Relaxed structures: I41md NbP(001) on Pm-3m LaPd3(100)

8 cells of NbP(001) on 5 of LaPd3(100), with [110] along [012]; the film is strained by −0.8% and −0.8% in the plane and +0.8% along its normal. The learned potential PET-MAD placed the film on the substrate, for up to three pairs of terminations. DFT then relaxed up to 6 Å on each side of the interface, with the rest of the substrate held and the rest of the film rigid, and the same atoms of each slab alone.

The strained slab of I41md NbP(001) alone (40 Nb and 40 P atoms), relaxed in r2SCAN+rVV10:
80
Lattice="4.1837 8.3675 0 -8.3675 4.1837 0 0 0 25.6" pbc="T T F"
Nb -4.107 2.083 6.605
Nb -0.969 3.129 6.605
Nb -8.291 4.175 6.605
Nb -5.153 5.221 6.605
Nb -2.015 6.267 6.605
Nb 1.123 7.313 6.605
Nb -6.199 8.359 6.605
Nb -3.061 9.405 6.605
P -2.015 1.037 7.457
P -6.199 3.129 7.457
P -3.061 4.175 7.457
P 0.077 5.221 7.457
P -7.245 6.267 7.457
P -4.107 7.313 7.457
P -0.969 8.359 7.457
P -5.153 10.451 7.457
Nb -2.538 2.606 9.366
Nb 0.6 3.652 9.366
Nb -6.722 4.698 9.366
Nb -3.584 5.744 9.366
Nb -0.446 6.79 9.366
Nb 2.692 7.836 9.366
Nb -4.63 8.882 9.366
Nb -1.492 9.928 9.366
P -0.446 1.56 10.333
P -4.63 3.652 10.333
P -1.492 4.698 10.333
P 1.646 5.744 10.333
P -5.676 6.79 10.333
P -2.538 7.836 10.333
P 0.6 8.882 10.333
P -3.584 10.974 10.333
Nb -2.015 1.037 12.233
Nb -6.199 3.129 12.233
Nb -3.061 4.175 12.233
Nb 0.077 5.221 12.233
Nb -7.244 6.267 12.233
Nb -4.107 7.313 12.233
Nb -0.969 8.358 12.233
Nb -5.153 10.45 12.233
P -4.106 2.084 13.193
P -0.968 3.13 13.193
P -8.29 4.176 13.193
P -5.152 5.222 13.193
P -2.014 6.268 13.193
P 1.124 7.314 13.193
P -6.198 8.36 13.193
P -3.06 9.406 13.193
Nb -0.441 1.561 15.089
Nb -4.625 3.652 15.089
Nb -1.487 4.698 15.089
Nb 1.651 5.744 15.089
Nb -5.67 6.79 15.089
Nb -2.533 7.836 15.089
Nb 0.605 8.882 15.089
Nb -3.579 10.974 15.089
P -2.532 2.605 16.069
P 0.605 3.651 16.069
P -6.716 4.697 16.069
P -3.578 5.743 16.069
P -0.44 6.789 16.069
P 2.697 7.835 16.069
P -4.624 8.881 16.069
P -1.487 9.927 16.069
Nb -4.098 2.082 18.007
Nb -0.96 3.128 18.007
Nb -8.281 4.174 18.007
Nb -5.143 5.22 18.007
Nb -2.006 6.266 18.007
Nb 1.132 7.312 18.007
Nb -6.189 8.358 18.007
Nb -3.051 9.403 18.007
P -2.008 1.036 18.909
P -6.192 3.128 18.909
P -3.054 4.173 18.909
P 0.083 5.219 18.909
P -7.238 6.265 18.909
P -4.1 7.311 18.909
P -0.962 8.357 18.909
P -5.146 10.449 18.909

The interface (15 La, 40 Nb, 40 P and 45 Pd atoms), relaxed in r2SCAN+rVV10:
140
Lattice="4.1837 8.3675 0 -8.3675 4.1837 0 0 0 38.4" pbc="T T F"
Pd -0.004 2.089 6.611
Pd -6.279 4.179 6.611
Pd -2.095 4.179 6.611
Pd 2.089 4.179 6.611
Pd -4.188 6.273 6.611
Pd -0.004 6.273 6.611
Pd -2.095 8.363 6.611
Pd 2.089 8.363 6.611
Pd -4.188 10.457 6.611
Pd -0.004 10.457 6.611
La 0 -0.001 8.529
La -4.184 4.183 8.529
La 0 4.183 8.529
La -4.184 8.367 8.529
La 0 8.367 8.529
Pd -2.094 2.09 8.632
Pd -6.278 6.274 8.632
Pd -2.094 6.274 8.632
Pd 2.09 6.274 8.632
Pd -2.094 10.457 8.632
Pd -4.182 2.092 10.691
Pd 0.002 2.092 10.691
Pd -6.276 4.183 10.689
Pd -2.092 4.183 10.689
Pd 2.091 4.183 10.689
Pd -4.182 6.276 10.691
Pd 0.002 6.276 10.691
Pd -2.092 8.366 10.689
Pd 2.091 8.366 10.689
Pd -4.182 10.459 10.691
La 0 0.004 12.73
La -4.187 4.188 12.739
La 0.001 4.178 12.738
La -4.185 8.362 12.729
La -0.001 8.367 12.715
Pd -2.09 2.095 12.772
Pd -6.276 6.274 12.76
Pd -2.095 6.271 12.773
Pd 2.091 6.27 12.771
Pd -2.092 10.463 12.771
Pd -2.092 4.181 14.835
Pd -2.079 8.354 14.843
Pd 2.073 8.382 14.843
Pd -4.184 10.458 14.811
Pd 0.045 2.109 14.878
Pd -6.303 4.231 14.871
Pd -4.233 6.256 14.877
Pd 0.01 6.284 14.852
Pd -6.252 8.317 14.869
Pd -0.013 10.448 14.854
Pd -2.086 2.165 16.836
Pd -2.1 6.201 16.825
Pd 2.162 6.255 16.837
Pd -2.169 10.478 16.844
La -4.274 4.071 16.905
La 0.097 4.294 16.909
La -4.067 8.325 16.918
La 4.055 8.406 16.916
La -0.007 8.364 16.969
Pd -6.28 6.269 17.259
Nb -3.037 2.061 19.416
Nb -1.196 6.292 19.412
Nb 2.062 7.232 19.45
Nb -0.028 2.983 19.477
Nb -7.208 4.17 19.536
Nb -4.205 5.37 19.481
Nb -5.386 8.366 19.535
Nb -2.099 9.486 19.455
P -0.02 8.357 20.249
P -1.043 0.94 20.341
P -5.111 3.155 20.312
P -2.116 4.176 20.341
P 0.881 5.198 20.306
P -3.187 7.412 20.342
P -4.204 10.451 20.328
P -6.3 6.269 20.441
Nb 0.481 6.793 22.23
Nb -0.526 9.926 22.232
Nb -1.578 2.596 22.253
Nb 1.523 3.671 22.275
Nb -5.753 4.682 22.276
Nb -2.652 5.755 22.254
Nb 3.656 7.819 22.268
Nb -3.7 8.901 22.269
P 0.504 1.551 23.232
P -3.663 3.639 23.224
P -0.566 4.713 23.224
P 2.569 5.758 23.223
P -4.734 6.803 23.232
P -1.593 7.848 23.214
P 1.548 8.871 23.214
P -2.615 10.962 23.224
Nb -1.069 1.038 25.129
Nb -5.252 3.13 25.129
Nb -2.114 4.176 25.129
Nb 1.023 5.222 25.129
Nb -6.298 6.268 25.129
Nb -3.16 7.314 25.129
Nb -0.023 8.359 25.129
Nb -4.206 10.451 25.129
P -3.16 2.085 26.089
P -0.022 3.131 26.089
P -7.343 4.177 26.089
P -4.205 5.223 26.089
P -1.068 6.269 26.089
P 2.07 7.314 26.089
P -5.251 8.361 26.089
P -2.114 9.406 26.089
Nb 0.506 1.562 27.985
Nb -3.678 3.653 27.985
Nb -0.54 4.699 27.985
Nb 2.598 5.745 27.985
Nb -4.724 6.791 27.985
Nb -1.586 7.837 27.985
Nb 1.552 8.883 27.985
Nb -2.632 10.975 27.985
P -1.586 2.606 28.965
P 1.552 3.652 28.965
P -5.77 4.698 28.965
P -2.632 5.744 28.965
P 0.506 6.79 28.965
P 3.644 7.836 28.965
P -3.678 8.882 28.965
P -0.54 9.928 28.965
Nb -3.151 2.083 30.903
Nb -0.013 3.129 30.903
Nb -7.335 4.175 30.903
Nb -4.197 5.221 30.903
Nb -1.059 6.267 30.903
Nb 2.079 7.312 30.903
Nb -5.243 8.358 30.903
Nb -2.105 9.404 30.903
P -1.062 1.036 31.805
P -5.246 3.128 31.805
P -2.108 4.174 31.805
P 1.03 5.22 31.805
P -6.292 6.266 31.805
P -3.154 7.312 31.805
P -0.016 8.358 31.805
P -4.2 10.45 31.805
